Relaxed structures from a DFT study of O on C's site at the 90° Shockley partial in C (Fd-3m)

They can include metastable forms and reference structures, such as a clean host or a free molecule. Learned potentials proposed many of the starting structures, and made any amorphous part.

The host alone in the dipole's cell (C576), relaxed in r2SCAN:
576
Lattice="12.3639 -12.4029 0.0097 13.8274 12.4029 -0.0127 0 0 10.0687" pbc="T T T"
C 12.92 -10.569 0.016
C 14.333 -10.037 0.017
C 9.908 -8.524 0.012
C 14.275 -8.493 0.012
C 11.36 -7.993 0.012
C 15.7 -7.961 0.009
C 6.918 -6.464 0.012
C 11.338 -6.44 0.01
C 15.688 -6.435 0.007
C 8.393 -5.928 0.004
C 12.798 -5.925 0.009
C 12.819 -4.379 0.008
C 17.147 -4.409 0.007
C 14.286 -3.872 0.006
C 18.594 -3.925 0.018
C 5.401 -3.849 0.004
C 9.897 -3.843 0.006
C 18.632 -2.396 0.027
C 22.825 -2.42 -0.001
C 9.961 -2.288 0.008
C 14.357 -2.329 0.005
C 2.358 -1.814 0.015
C 11.479 -1.789 0.007
C 2.193 -0.247 0.033
C 11.631 -0.244 0.017
C 0.704 0.264 0.015
C 4.979 0.317 0.046
C 13.119 0.26 0.003
C 13.256 1.806 0.005
C 22.367 1.761 0.006
C 4.832 1.892 0.007
C 8.999 1.929 0.018
C 19.257 2.228 0.034
C 14.747 2.313 0.001
C 23.805 2.329 0.004
C 10.432 2.377 0.006
C 19.266 3.814 0.016
C 10.487 3.902 0.005
C 14.818 3.858 0.002
C 20.754 4.35 0.006
C 11.934 4.395 0.003
C 16.303 4.364 0.003
C 7.638 5.947 -0.002
C 11.955 5.927 0.002
C 16.319 5.921 0.002
C 9.08 6.437 0.011
C 13.401 6.44 0
C 17.789 6.442 0.003
C 9.076 7.946 0.024
C 13.382 7.982 -0.002
C 17.767 8.009 -0.002
C 10.501 8.463 -0.003
C 14.82 8.505 -0.002
C 14.755 10.052 -0.002
C 11.853 10.543 -0.011
C 20.074 -1.934 0.115
C 8.777 0.447 0.174
C 20.403 -0.455 0.409
C 7.273 0.458 0.843
C 21.895 -0.447 1.088
C 6.946 1.944 1.139
C 7.662 -3.814 1.234
C 7.674 -2.233 1.204
C 9.264 -1.74 1.25
C 18.1 -0.319 1.232
C 15.299 0.241 1.24
C 24.736 0.245 1.247
C 8.327 2.475 1.248
C 5.481 4.459 1.231
C 10.746 -10.588 1.27
C 12.172 -10.052 1.273
C 12.105 -8.505 1.27
C 16.424 -8.47 1.261
C 9.146 -8.027 1.27
C 13.542 -7.982 1.27
C 9.127 -6.45 1.266
C 13.524 -6.44 1.267
C 17.842 -6.439 1.255
C 19.285 -5.956 1.265
C 6.178 -5.939 1.27
C 10.602 -5.926 1.268
C 14.97 -5.925 1.266
C 19.291 -4.456 1.276
C 10.618 -4.366 1.267
C 14.993 -4.39 1.265
C 6.169 -4.348 1.26
C 20.721 -3.968 1.313
C 12.103 -3.86 1.267
C 16.445 -3.893 1.264
C 16.506 -2.355 1.261
C 3.128 -2.321 1.275
C 12.173 -2.313 1.268
C 17.956 -1.88 1.269
C 22.116 -1.943 1.26
C 4.588 -1.761 1.283
C 13.664 -1.807 1.263
C 13.801 -0.263 1.256
C 4.435 -0.199 1.343
C 9.517 -0.19 1.312
C 2.889 0.293 1.304
C 10.976 0.282 1.283
C 19.903 1.697 1.335
C 11.104 1.832 1.269
C 15.451 1.784 1.254
C 2.711 1.855 1.269
C 21.534 2.219 1.27
C 12.568 2.329 1.265
C 16.979 2.276 1.255
C 4.099 2.403 1.259
C 17.032 3.835 1.26
C 21.491 3.817 1.262
C 12.638 3.871 1.262
C 8.347 3.96 1.258
C 18.528 4.338 1.274
C 9.786 4.426 1.262
C 14.104 4.379 1.261
C 9.8 5.937 1.267
C 14.126 5.925 1.26
C 18.533 5.923 1.264
C 11.237 6.44 1.262
C 15.586 6.441 1.259
C 11.224 7.966 1.261
C 15.565 7.994 1.258
C 12.648 8.492 1.257
C 17.02 8.527 1.258
C 12.589 10.033 1.251
C 14 10.567 1.254
C 13.851 12.137 1.254
C 20.718 -2.472 1.35
C 19.552 0.157 1.468
C 7.371 -0.159 2.317
C 22.489 0.198 2.442
C 6.205 2.47 2.435
C 12.923 -10.568 2.531
C 14.335 -10.035 2.534
C 9.904 -8.529 2.527
C 14.275 -8.494 2.528
C 11.358 -7.996 2.527
C 15.7 -7.968 2.525
C 6.918 -6.465 2.528
C 11.337 -6.442 2.526
C 15.686 -6.442 2.523
C 8.391 -5.925 2.521
C 12.798 -5.926 2.526
C 17.123 -5.938 2.518
C 12.819 -4.381 2.525
C 17.138 -4.427 2.523
C 8.395 -4.34 2.512
C 18.577 -3.962 2.527
C 14.286 -3.873 2.523
C 5.432 -3.819 2.523
C 9.891 -3.836 2.526
C 18.596 -2.477 2.537
C 22.824 -2.405 2.526
C 9.944 -2.278 2.53
C 14.355 -2.331 2.52
C 5.389 -2.22 2.515
C 2.35 -1.817 2.528
C 11.473 -1.786 2.532
C 15.82 -1.833 2.516
C 7.021 -1.698 2.451
C 15.948 -0.284 2.502
C 24.034 -0.294 2.481
C 2.187 -0.246 2.538
C 11.625 -0.243 2.546
C 17.406 0.188 2.474
C 0.708 0.264 2.521
C 13.122 0.261 2.53
C 17.659 1.738 2.536
C 13.259 1.806 2.523
C 22.335 1.76 2.502
C 4.807 1.942 2.526
C 8.967 1.878 2.517
C 14.751 2.312 2.517
C 23.795 2.32 2.51
C 10.417 2.354 2.524
C 10.479 3.891 2.521
C 14.82 3.859 2.518
C 6.202 3.966 2.472
C 20.754 4.346 2.526
C 11.931 4.389 2.52
C 16.305 4.364 2.518
C 7.632 4.455 2.509
C 11.953 5.923 2.519
C 16.322 5.925 2.517
C 7.639 5.954 2.52
C 9.082 6.437 2.531
C 13.399 6.438 2.518
C 17.796 6.449 2.52
C 9.078 7.942 2.545
C 13.381 7.98 2.516
C 17.778 8.026 2.515
C 10.5 8.468 2.524
C 14.818 8.504 2.515
C 14.751 10.05 2.513
C 11.849 10.546 2.507
C 19.977 -1.946 2.647
C 8.824 0.318 2.553
C 19.25 2.231 2.582
C 19.262 3.813 2.551
C 5.028 0.445 2.697
C 19.65 -0.459 2.943
C 6.52 0.453 3.376
C 18.147 -0.449 3.612
C 21.944 -0.318 3.739
C 6.849 1.933 3.67
C 10.738 -10.59 3.783
C 12.168 -10.054 3.788
C 12.103 -8.507 3.787
C 16.422 -8.464 3.788
C 9.156 -8.01 3.787
C 13.541 -7.983 3.787
C 9.135 -6.444 3.782
C 13.523 -6.442 3.785
C 17.843 -6.438 3.774
C 6.178 -5.941 3.786
C 10.605 -5.923 3.784
C 14.968 -5.928 3.783
C 19.285 -5.949 3.787
C 6.169 -4.351 3.78
C 10.621 -4.365 3.783
C 14.989 -4.397 3.782
C 19.292 -4.446 3.796
C 20.726 -3.957 3.819
C 12.105 -3.86 3.783
C 16.436 -3.903 3.78
C 7.657 -3.815 3.77
C 16.491 -2.378 3.779
C 3.119 -2.33 3.781
C 12.177 -2.315 3.784
C 7.666 -2.23 3.752
C 17.925 -1.931 3.768
C 22.091 -1.894 3.779
C 4.556 -1.762 3.779
C 13.667 -1.807 3.78
C 9.226 -1.74 3.809
C 13.805 -0.262 3.782
C 4.286 -0.192 3.84
C 15.292 0.243 3.769
C 24.73 0.245 3.753
C 2.839 0.287 3.806
C 10.927 0.289 3.818
C 11.095 1.832 3.788
C 15.444 1.788 3.779
C 2.706 1.859 3.786
C 12.567 2.327 3.781
C 16.963 2.286 3.777
C 21.582 2.291 3.792
C 4.099 2.419 3.786
C 8.291 2.394 3.759
C 17.026 3.841 3.78
C 21.523 3.847 3.782
C 8.329 3.923 3.767
C 12.637 3.871 3.779
C 18.523 4.348 3.792
C 9.776 4.408 3.779
C 14.104 4.378 3.777
C 5.484 4.455 3.752
C 9.794 5.927 3.784
C 14.125 5.923 3.776
C 18.531 5.926 3.781
C 11.235 6.433 3.778
C 15.585 6.439 3.776
C 11.224 7.959 3.776
C 15.564 7.991 3.773
C 12.648 8.491 3.773
C 17.015 8.522 3.773
C 12.59 10.035 3.768
C 14.003 10.567 3.77
C 13.856 12.137 3.76
C 20.717 -2.452 3.852
C 9.371 -0.194 3.857
C 20.127 1.723 3.857
C 20.496 0.176 3.989
C 6.428 -0.178 4.83
C 9.908 -8.524 5.047
C 14.275 -8.493 5.047
C 11.36 -7.993 5.046
C 15.7 -7.961 5.043
C 6.918 -6.464 5.046
C 11.338 -6.44 5.044
C 15.688 -6.435 5.042
C 8.393 -5.928 5.038
C 12.798 -5.925 5.044
C 17.129 -5.928 5.036
C 12.819 -4.379 5.043
C 17.147 -4.409 5.041
C 8.4 -4.349 5.028
C 14.286 -3.872 5.041
C 5.401 -3.849 5.038
C 9.897 -3.843 5.04
C 22.825 -2.42 5.033
C 5.342 -2.292 5.028
C 9.961 -2.288 5.042
C 14.357 -2.329 5.039
C 2.358 -1.814 5.05
C 11.479 -1.789 5.041
C 15.829 -1.833 5.032
C 6.796 -1.724 4.963
C 15.997 -0.29 5.002
C 24.084 -0.288 5.013
C 17.552 0.193 4.962
C 22.637 0.191 4.979
C 0.704 0.264 5.05
C 13.119 0.26 5.037
C 17.698 1.739 5.011
C 13.256 1.806 5.039
C 22.367 1.761 5.041
C 4.832 1.892 5.041
C 14.747 2.313 5.036
C 23.805 2.329 5.039
C 10.432 2.377 5.041
C 6.207 2.45 4.967
C 19.266 3.814 5.05
C 10.487 3.902 5.039
C 14.818 3.858 5.037
C 6.197 3.956 5.001
C 20.755 4.35 5.04
C 7.631 4.444 5.023
C 11.934 4.395 5.037
C 16.303 4.364 5.037
C 7.638 5.947 5.032
C 11.955 5.927 5.037
C 16.319 5.921 5.036
C 9.08 6.437 5.045
C 13.401 6.44 5.035
C 17.789 6.442 5.038
C 13.382 7.982 5.033
C 17.767 8.009 5.033
C 10.501 8.463 5.031
C 14.82 8.505 5.032
C 14.755 10.052 5.032
C 11.853 10.543 5.024
C 12.92 -10.569 5.05
C 14.333 -10.037 5.051
C 18.594 -3.925 5.053
C 18.632 -2.396 5.061
C 20.074 -1.934 5.149
C 2.193 -0.247 5.067
C 11.631 -0.244 5.051
C 4.979 0.317 5.081
C 8.999 1.929 5.052
C 19.257 2.228 5.068
C 9.076 7.946 5.058
C 8.777 0.447 5.208
C 20.403 -0.455 5.444
C 7.274 0.458 5.877
C 21.895 -0.447 6.122
C 7.674 -2.233 6.238
C 6.946 1.944 6.173
C 10.746 -10.588 6.304
C 12.172 -10.052 6.307
C 12.105 -8.505 6.305
C 16.424 -8.47 6.296
C 9.146 -8.027 6.305
C 13.542 -7.982 6.304
C 9.127 -6.45 6.3
C 13.524 -6.44 6.302
C 17.842 -6.439 6.289
C 19.285 -5.956 6.3
C 6.178 -5.939 6.304
C 10.602 -5.926 6.303
C 14.97 -5.925 6.3
C 19.291 -4.456 6.311
C 10.618 -4.366 6.301
C 14.993 -4.39 6.299
C 6.169 -4.348 6.294
C 20.721 -3.968 6.347
C 12.103 -3.86 6.302
C 16.445 -3.893 6.298
C 7.662 -3.814 6.268
C 16.506 -2.355 6.295
C 3.128 -2.321 6.309
C 12.173 -2.313 6.302
C 17.956 -1.88 6.303
C 22.116 -1.943 6.294
C 4.588 -1.761 6.317
C 13.664 -1.807 6.297
C 9.264 -1.74 6.284
C 13.801 -0.263 6.29
C 18.1 -0.319 6.266
C 9.517 -0.19 6.346
C 15.299 0.241 6.274
C 24.736 0.245 6.282
C 2.889 0.293 6.338
C 10.976 0.282 6.317
C 11.104 1.832 6.303
C 15.451 1.784 6.288
C 2.711 1.855 6.303
C 21.534 2.219 6.305
C 12.568 2.329 6.299
C 16.979 2.276 6.289
C 4.099 2.403 6.294
C 8.327 2.475 6.283
C 17.032 3.835 6.294
C 21.491 3.817 6.296
C 12.638 3.871 6.297
C 8.347 3.96 6.292
C 18.528 4.338 6.308
C 9.786 4.426 6.297
C 14.104 4.379 6.295
C 5.481 4.459 6.265
C 9.8 5.937 6.302
C 14.126 5.925 6.294
C 18.533 5.923 6.298
C 11.237 6.44 6.296
C 15.586 6.441 6.293
C 11.224 7.966 6.295
C 15.565 7.994 6.292
C 12.648 8.492 6.291
C 17.02 8.527 6.293
C 12.589 10.033 6.286
C 14 10.567 6.288
C 13.851 12.137 6.289
C 20.718 -2.472 6.384
C 4.435 -0.199 6.378
C 19.903 1.697 6.369
C 19.552 0.157 6.503
C 7.371 -0.159 7.351
C 8.395 -4.34 7.546
C 5.389 -2.22 7.549
C 7.021 -1.698 7.485
C 15.948 -0.284 7.537
C 24.034 -0.294 7.516
C 17.406 0.188 7.508
C 22.489 0.198 7.476
C 22.335 1.76 7.537
C 23.795 2.32 7.545
C 6.205 2.47 7.47
C 6.202 3.966 7.506
C 7.632 4.455 7.543
C 13.381 7.98 7.55
C 17.778 8.026 7.549
C 14.818 8.504 7.549
C 14.751 10.05 7.547
C 11.849 10.546 7.541
C 12.923 -10.568 7.566
C 14.335 -10.035 7.568
C 9.904 -8.529 7.561
C 14.275 -8.494 7.563
C 11.358 -7.996 7.562
C 15.7 -7.968 7.559
C 6.918 -6.465 7.562
C 11.337 -6.442 7.561
C 15.686 -6.442 7.558
C 8.391 -5.925 7.556
C 12.798 -5.926 7.56
C 17.123 -5.938 7.552
C 12.819 -4.381 7.559
C 17.138 -4.427 7.557
C 18.577 -3.962 7.562
C 14.286 -3.873 7.557
C 5.432 -3.819 7.558
C 9.891 -3.836 7.56
C 18.596 -2.477 7.571
C 22.824 -2.405 7.56
C 9.944 -2.278 7.565
C 14.355 -2.331 7.555
C 2.35 -1.817 7.563
C 11.473 -1.786 7.566
C 15.82 -1.833 7.551
C 2.187 -0.246 7.572
C 11.625 -0.243 7.58
C 0.708 0.264 7.556
C 8.824 0.318 7.588
C 13.122 0.261 7.564
C 17.659 1.738 7.57
C 13.259 1.806 7.557
C 4.807 1.942 7.56
C 8.967 1.878 7.551
C 19.25 2.231 7.616
C 14.751 2.312 7.552
C 10.417 2.354 7.558
C 19.262 3.813 7.586
C 10.479 3.891 7.556
C 14.82 3.859 7.552
C 20.754 4.346 7.56
C 11.931 4.389 7.555
C 16.305 4.364 7.553
C 11.953 5.923 7.554
C 16.322 5.925 7.551
C 7.639 5.954 7.554
C 9.082 6.437 7.565
C 13.399 6.438 7.552
C 17.796 6.449 7.554
C 9.078 7.942 7.579
C 10.5 8.468 7.558
C 19.977 -1.946 7.681
C 5.028 0.445 7.732
C 19.65 -0.459 7.977
C 6.52 0.453 8.41
C 18.147 -0.449 8.646
C 6.849 1.933 8.705
C 10.738 -10.59 8.817
C 12.168 -10.054 8.822
C 12.103 -8.507 8.821
C 16.422 -8.464 8.822
C 9.156 -8.01 8.821
C 13.541 -7.983 8.821
C 9.135 -6.444 8.816
C 13.523 -6.442 8.819
C 17.843 -6.438 8.809
C 6.178 -5.941 8.82
C 10.605 -5.923 8.818
C 14.968 -5.928 8.817
C 19.285 -5.949 8.822
C 6.169 -4.351 8.814
C 10.621 -4.365 8.817
C 14.989 -4.397 8.817
C 19.292 -4.446 8.831
C 12.105 -3.86 8.817
C 16.436 -3.903 8.815
C 7.657 -3.815 8.804
C 16.491 -2.378 8.813
C 3.119 -2.33 8.815
C 12.177 -2.315 8.818
C 7.666 -2.23 8.786
C 17.925 -1.931 8.802
C 22.091 -1.894 8.813
C 4.556 -1.762 8.813
C 13.667 -1.807 8.815
C 9.226 -1.741 8.843
C 13.805 -0.262 8.816
C 21.944 -0.318 8.773
C 15.292 0.243 8.803
C 24.73 0.245 8.787
C 2.839 0.287 8.841
C 11.095 1.832 8.822
C 15.444 1.788 8.813
C 2.706 1.859 8.821
C 12.567 2.327 8.815
C 16.963 2.286 8.812
C 21.582 2.291 8.826
C 4.099 2.419 8.821
C 8.291 2.394 8.793
C 17.026 3.841 8.814
C 21.523 3.847 8.816
C 8.329 3.923 8.801
C 12.637 3.871 8.813
C 18.523 4.348 8.826
C 9.776 4.408 8.813
C 14.104 4.378 8.811
C 5.484 4.455 8.786
C 9.794 5.927 8.818
C 14.125 5.923 8.81
C 18.531 5.926 8.816
C 11.236 6.433 8.812
C 15.585 6.439 8.81
C 11.224 7.959 8.811
C 15.564 7.991 8.808
C 12.648 8.491 8.807
C 17.015 8.522 8.807
C 12.59 10.035 8.803
C 14.003 10.567 8.804
C 13.856 12.137 8.795
C 20.726 -3.957 8.853
C 20.717 -2.452 8.887
C 4.286 -0.192 8.875
C 9.371 -0.194 8.892
C 10.927 0.289 8.852
C 20.127 1.723 8.892
C 20.496 0.176 9.023
C 6.428 -0.178 9.865
C 6.796 -1.724 9.997
C 15.997 -0.29 10.036
C 24.084 -0.288 10.048
C 17.552 0.193 9.997
C 22.637 0.191 10.014
C 17.698 1.739 10.045
C 6.207 2.45 10.002
C 6.197 3.956 10.035
C 17.129 -5.928 10.07
C 8.4 -4.349 10.062
C 5.342 -2.292 10.062
C 15.829 -1.833 10.066
C 7.631 4.444 10.058
